Tetragonal Li4Tl2ICl5 from first principles

This crystal was derived from Li2TlI3 (P-4m2; itself a constructed crystal) by replacing 83.3% of the I by Cl in an ordered pattern.

HSE06: hybrid DFT (our DFT code), gave the structure
r2SCAN: meta-GGA DFT (our DFT code), relaxed for itself
MACE-MPA-0: machine-learned potential, relaxed for itself

Computing times, on virtual CPUs of a shared AMD EPYC server
Method | k-points | One run
HSE06 (our DFT code) | 4×4×4 | 91 s on 2 CPUs
r2SCAN (our DFT code) | 4×4×4 | 46 s on 1 CPU
HISS (our DFT code) | 3×3×3 | 88 s on 1 CPU
MACE-MPA-0 | n/a | under 1 s on 1 CPU
One run is the wall time to compute the 12-atom cell from scratch, at fixed geometry with those k-points, plus any analysis of its bands, orbitals and charges, which differs between methods. Semilocal runs correct the energies, forces and stresses of HISS (our DFT code) for a coarse k-mesh, and a single run's time leaves them out.

Spin-orbit coupling is left out of the properties listed below, though the crystal holds I and Tl. The formation energy's elemental references include the I2 molecule.

{"space_group": "I-42m (No. 121)", "abc_angstrom": [5.601, 5.601, 19.597], "angles": [90, 90, 90], "sites": [["Li", "8i", 0.2215, 0.2215, 0.4198], ["I", "2a", 0, 0, 0], ["Cl", "2b", 0, 0, 0.5], ["Cl", "8h", 0, 0.5, 0.151], ["Tl", "4e", 0, 0, 0.2315]]}

Property | HSE06 | r2SCAN | MACE-MPA-0
Band gap (eV) | 4.44 | 3.84 | n/a
Formation energy (eV/atom) | −1.539 | −1.649 | −1.527
Volume per atom (Å³) | 25.62 | 25.05 | 26.50
Bulk modulus (GPa) | 18 | 23 | 16
Harmonic-mean electron mass (m_e) | 0.818 | 0.613 | n/a
Shear modulus (GPa) | 7 | 9 | 5

In HSE06 the gap is nearly direct in this ordered cell. LDA in the program GPAW disagrees on the volume per atom, giving 22.82 Å³.

At 0 K, PBEsol in our DFT code finds no imaginary vibration at the zone centre. Its HSE06 energy of mixing from Li2TlI3 and Li2TlCl3 in the P-4m2 structure is +28 meV/atom.